Relaxed structures: P3121 AlPO4(0001) on P63/mmc WSe2(0001)

4 cells of AlPO4(0001) on 9 of WSe2(0001), with [2-1-10] along [11-20]; the film is strained by +1.2% and +1.2% in the plane and −0.8% along its normal. The learned potential PET-MAD placed the film on the substrate, for up to three pairs of terminations. DFT then relaxed up to 6 Å on each side of the interface, with the rest of the substrate held and the rest of the film rigid, and the same atoms of each slab alone.

The interface (24 Al, 96 O, 24 P, 72 Se and 36 W atoms), relaxed in r2SCAN+rVV10:
252
Lattice="9.8979 0 0 -4.949 8.5719 0 0 0 60.48" pbc="T T F"
Se 1.656 0.946 7.029
Se 4.955 0.946 7.029
Se 8.255 0.946 7.029
Se 0.006 3.803 7.029
Se 3.306 3.803 7.029
Se 6.605 3.803 7.029
Se -1.643 6.66 7.029
Se 1.656 6.66 7.029
Se 4.955 6.66 7.029
W 0.004 1.898 8.693
W 3.303 1.898 8.693
W 6.602 1.898 8.693
W -1.646 4.755 8.693
W 1.653 4.755 8.693
W 4.953 4.755 8.693
W -3.296 7.613 8.693
W 0.004 7.613 8.693
W 3.303 7.613 8.693
Se 1.654 0.945 10.353
Se 4.953 0.945 10.353
Se 8.252 0.945 10.353
Se 0.004 3.802 10.353
Se 3.303 3.802 10.353
Se 6.603 3.802 10.353
Se -1.646 6.66 10.353
Se 1.653 6.66 10.353
Se 4.953 6.66 10.353
Se 0 1.905 13.669
Se 3.299 1.905 13.669
Se 6.599 1.905 13.669
Se -1.65 4.762 13.669
Se 1.65 4.762 13.669
Se 4.949 4.762 13.669
Se -3.299 7.619 13.669
Se 0 7.619 13.669
Se 3.299 7.619 13.669
W 1.65 0.952 15.335
W 4.949 0.952 15.335
W 8.248 0.952 15.335
W 0 3.81 15.335
W 3.299 3.81 15.335
W 6.599 3.81 15.335
W -1.65 6.667 15.335
W 1.65 6.667 15.335
W 4.949 6.667 15.335
Se 0 1.905 17.002
Se 3.299 1.905 17.002
Se 6.599 1.905 17.002
Se -1.65 4.762 17.002
Se 1.65 4.762 17.002
Se 4.949 4.762 17.002
Se -3.299 7.619 17.002
Se 0 7.619 17.002
Se 3.299 7.619 17.002
Se 1.65 0.952 20.211
Se 4.949 0.952 20.211
Se 8.248 0.952 20.211
Se 0 3.81 20.211
Se 3.299 3.81 20.211
Se 6.599 3.81 20.211
Se -1.65 6.667 20.211
Se 1.65 6.667 20.211
Se 4.949 6.667 20.211
W 0 1.905 21.877
W 3.299 1.905 21.877
W 6.599 1.905 21.877
W -1.65 4.762 21.877
W 1.65 4.762 21.877
W 4.949 4.762 21.877
W -3.299 7.619 21.877
W 0 7.619 21.877
W 3.299 7.619 21.877
Se 1.65 0.952 23.543
Se 4.949 0.952 23.543
Se 8.248 0.952 23.543
Se 0 3.81 23.543
Se 3.299 3.81 23.543
Se 6.599 3.81 23.543
Se -1.65 6.667 23.543
Se 1.65 6.667 23.543
Se 4.949 6.667 23.543
Se 3.287 0.002 26.847
Se 9.858 0.005 26.835
Se 4.91 2.842 26.833
Se 8.215 2.846 26.85
Se 3.247 5.706 26.828
Se 6.579 5.716 26.815
Se 1.603 8.557 26.847
Se 1.61 2.847 26.858
Se -0.031 5.706 26.886
W -0.038 1.893 28.526
W 3.262 1.9 28.517
W 6.561 1.892 28.502
W -1.708 4.747 28.514
W 1.632 4.74 28.529
W 4.918 4.771 28.468
W -3.328 7.622 28.483
W -0.033 7.624 28.539
W 3.264 7.607 28.499
Se 4.92 2.888 30.146
Se 6.541 5.737 30.139
Se 3.252 0.002 30.187
Se 1.615 2.836 30.198
Se 8.189 2.842 30.18
Se -0.049 5.678 30.186
Se 3.3 5.704 30.16
Se 4.92 8.543 30.16
Se 1.633 8.57 30.184
O -0.306 1.504 32.562
O 1.696 6.333 32.648
O 5.317 1.595 32.908
O 6.993 4.567 32.892
Al 0.092 5.57 32.989
O -1.488 6.492 33.119
Al 6.448 2.985 33.236
O -0.126 3.865 33.463
P -0.436 2.356 33.745
P -2.583 5.709 33.884
P 2.073 6.79 34.1
P 4.556 1.962 34.235
O 7.851 2.317 34.229
O 3.049 1.777 34.275
O 5.033 3.444 34.3
O 6.019 6.398 34.317
O 2.223 8.256 34.302
O 3.218 5.94 34.666
O 0.695 6.191 34.688
O 0.34 1.865 34.998
O -1.919 5.215 35.184
O 5.217 1.185 35.373
Al 6.982 1.328 35.616
Al 4.757 5.921 35.551
Al 1.965 1.562 35.678
Al -0.437 5.714 35.956
O 2.64 0.197 36.591
O 0.283 4.335 36.616
O 6.925 2.815 36.733
O 5.174 4.627 36.662
O 4.558 7.198 36.744
O 7.612 0.249 36.761
O 2.187 2.787 36.902
O -0.444 7.131 36.883
P 6.183 3.871 37.541
P 1.312 3.817 37.605
P -1.271 8.202 37.58
P 3.732 8.159 37.587
O -0.255 0.64 38.118
O 4.694 0.64 38.118
O -2.73 4.926 38.118
O 2.219 4.926 38.118
O 0.502 3.24 38.753
O 5.451 3.24 38.753
O -1.972 7.526 38.753
O 2.977 7.526 38.753
Al -0.149 1.782 39.427
Al 4.801 1.782 39.427
Al -2.623 6.068 39.427
Al 2.326 6.068 39.427
O 3.213 2.02 40.095
O 8.161 2.02 40.095
O 0.738 6.306 40.095
O 5.687 6.306 40.095
O 0.925 1.199 40.675
O 5.874 1.199 40.675
O -1.549 5.485 40.675
O 3.4 5.485 40.675
P 2.332 1.459 41.211
P 7.28 1.459 41.211
P -0.143 5.745 41.211
P 4.806 5.745 41.211
O 2.899 0.137 41.717
O 7.848 0.137 41.717
O 0.425 4.423 41.717
O 5.374 4.423 41.717
O 2.303 2.469 42.355
O 7.252 2.469 42.355
O -0.171 6.755 42.355
O 4.778 6.755 42.355
Al 1.364 3.762 43.025
Al 6.313 3.762 43.025
Al -1.111 8.048 43.025
Al 3.838 8.048 43.025
O -0.112 0.734 43.693
O 4.837 0.734 43.693
O -2.586 5.02 43.693
O 2.363 5.02 43.693
O 0.323 3.124 44.275
O 5.272 3.124 44.275
O -2.151 7.41 44.275
O 2.798 7.41 44.275
P -0.155 1.776 44.81
P 4.794 1.776 44.81
P -2.63 6.062 44.81
P 2.319 6.062 44.81
O 3.366 1.944 45.317
O 8.315 1.944 45.317
O 0.891 6.229 45.317
O 5.84 6.229 45.317
O 0.733 1.294 45.954
O 5.682 1.294 45.954
O -1.741 5.58 45.954
O 3.208 5.58 45.954
Al 2.322 1.463 46.625
Al 7.271 1.463 46.625
Al -0.152 5.749 46.625
Al 4.797 5.749 46.625
O 0.436 4.254 47.292
O 5.385 4.254 47.292
O -2.039 8.54 47.292
O 2.91 8.54 47.292
O 2.291 2.685 47.872
O 7.24 2.685 47.872
O -0.184 6.971 47.872
O 4.765 6.971 47.872
P 1.328 3.733 48.42
P 6.277 3.733 48.42
P -1.159 8.014 48.43
P 3.79 8.014 48.43
O -2.809 4.875 49.011
O 2.14 4.875 49.011
O 4.619 0.56 49.066
O 9.568 0.56 49.066
O 0.443 3.142 49.509
O 5.392 3.142 49.509
O -2.071 7.429 49.498
O 2.878 7.429 49.498
Al -0.174 1.776 50.326
Al 4.775 1.776 50.326
Al -2.675 6.017 50.307
Al 2.274 6.017 50.307
O 3.194 2.115 51.027
O 8.143 2.115 51.027
O 0.678 6.548 50.969
O 5.627 6.548 50.969
O 0.994 0.812 51.479
O 5.943 0.812 51.479
O -1.539 5.455 51.486
O 3.41 5.455 51.486
P -0.109 5.471 52.045
P 4.84 5.471 52.045
O -1.61 8.473 52.035
O 3.339 8.473 52.035
P 2.524 1.242 52.119
P 7.473 1.242 52.119
O 0.601 4.198 52.117
O 5.55 4.198 52.117
Al 0.054 7.929 52.099
Al 5.003 7.929 52.099
O -0.049 6.53 53.192
O 4.9 6.53 53.192
O 2.28 1.759 53.453
O 7.229 1.759 53.453

The strained slab of P3121 AlPO4(0001) alone (24 Al, 96 O and 24 P atoms), relaxed in r2SCAN+rVV10:
144
Lattice="9.8979 0 0 -4.949 8.5719 0 0 0 34.56" pbc="T T F"
O -0.474 1.614 6.788
O 1.613 6.36 6.987
O 5.251 1.809 7.18
O 6.951 4.672 7.169
O -1.463 6.542 7.433
Al 0.084 5.606 7.502
Al 6.423 3.112 7.617
O -0.139 3.904 7.807
P -0.495 2.389 8.022
P -2.593 5.789 8.183
P 2.066 6.858 8.407
P 4.517 2.091 8.542
O 3.011 1.916 8.604
O 7.806 2.405 8.583
O 2.201 8.324 8.596
O 5.024 3.559 8.7
O 6.031 6.488 8.658
O 3.233 6.019 8.934
O 0.721 6.251 9.105
O 0.307 1.855 9.245
O -1.918 5.267 9.472
O 5.182 1.242 9.629
Al 6.932 1.4 9.94
Al 4.739 5.997 9.87
Al 1.917 1.628 9.982
Al -0.479 5.775 10.323
O 2.586 0.26 10.906
O 0.211 4.369 10.949
O 5.108 4.714 11.012
O 7.541 0.309 11.087
O 6.846 2.879 11.064
O 4.49 7.265 11.068
O 2.116 2.837 11.232
O -0.509 7.193 11.23
P 1.248 3.87 11.941
P 6.11 3.937 11.877
P 3.663 8.22 11.916
P -1.342 8.268 11.913
O -0.325 0.702 12.45
O 4.624 0.702 12.45
O -2.8 4.988 12.45
O 2.149 4.988 12.45
O 0.432 3.303 13.086
O 5.381 3.303 13.086
O -2.042 7.588 13.086
O 2.907 7.588 13.086
Al -0.219 1.844 13.759
Al 4.73 1.844 13.759
Al -2.693 6.13 13.759
Al 2.256 6.13 13.759
O 3.142 2.083 14.427
O 8.091 2.083 14.427
O 0.668 6.369 14.427
O 5.617 6.369 14.427
O 0.855 1.262 15.008
O 5.804 1.262 15.008
O -1.619 5.548 15.008
O 3.33 5.548 15.008
P 2.261 1.522 15.543
P 7.21 1.522 15.543
P -0.213 5.808 15.543
P 4.736 5.808 15.543
O 2.829 0.2 16.049
O 7.778 0.2 16.049
O 0.355 4.486 16.049
O 5.304 4.486 16.049
O 2.233 2.531 16.688
O 7.182 2.531 16.688
O -0.241 6.817 16.688
O 4.708 6.817 16.688
Al 1.294 3.824 17.358
Al 6.243 3.824 17.358
Al -1.181 8.11 17.358
Al 3.768 8.11 17.358
O -0.182 0.796 18.025
O 4.767 0.796 18.025
O -2.656 5.082 18.025
O 2.293 5.082 18.025
O 0.253 3.186 18.607
O 5.202 3.186 18.607
O -2.221 7.472 18.607
O 2.728 7.472 18.607
P -0.225 1.839 19.142
P 4.724 1.839 19.142
P -2.7 6.124 19.142
P 2.249 6.124 19.142
O 3.296 2.006 19.649
O 8.245 2.006 19.649
O 0.821 6.292 19.649
O 5.77 6.292 19.649
O 0.663 1.357 20.286
O 5.612 1.357 20.286
O -1.811 5.643 20.286
O 3.138 5.643 20.286
Al 2.252 1.526 20.957
Al 7.201 1.526 20.957
Al -0.222 5.812 20.957
Al 4.727 5.812 20.957
O 2.84 0.031 21.625
O 7.789 0.031 21.625
O 0.366 4.317 21.625
O 5.314 4.317 21.625
O 2.221 2.748 22.204
O 7.17 2.748 22.204
O -0.254 7.034 22.204
O 4.695 7.034 22.204
P 1.258 3.796 22.753
P 6.207 3.796 22.753
P -1.229 8.076 22.762
P 3.72 8.076 22.762
O 2.07 4.937 23.344
O 7.019 4.937 23.344
O 4.549 0.622 23.398
O 9.498 0.622 23.398
O 0.373 3.204 23.842
O 5.322 3.204 23.842
O -2.141 7.491 23.83
O 2.808 7.491 23.83
Al -2.745 6.08 24.64
Al 2.204 6.08 24.64
Al -0.244 1.838 24.659
Al 4.705 1.838 24.659
O 0.608 6.61 25.302
O 5.557 6.61 25.302
O 3.124 2.177 25.359
O 8.073 2.177 25.359
O 0.924 0.874 25.812
O 5.873 0.874 25.812
O -1.609 5.517 25.819
O 3.34 5.517 25.819
O 0.531 4.26 26.45
O 5.48 4.26 26.45
P -0.179 5.533 26.377
P 4.77 5.533 26.377
Al -0.016 7.991 26.431
Al 4.933 7.991 26.431
O -1.68 8.536 26.368
O 3.269 8.536 26.368
P 2.454 1.305 26.451
P 7.403 1.305 26.451
O -0.119 6.592 27.524
O 4.83 6.592 27.524
O 2.21 1.821 27.785
O 7.159 1.821 27.785
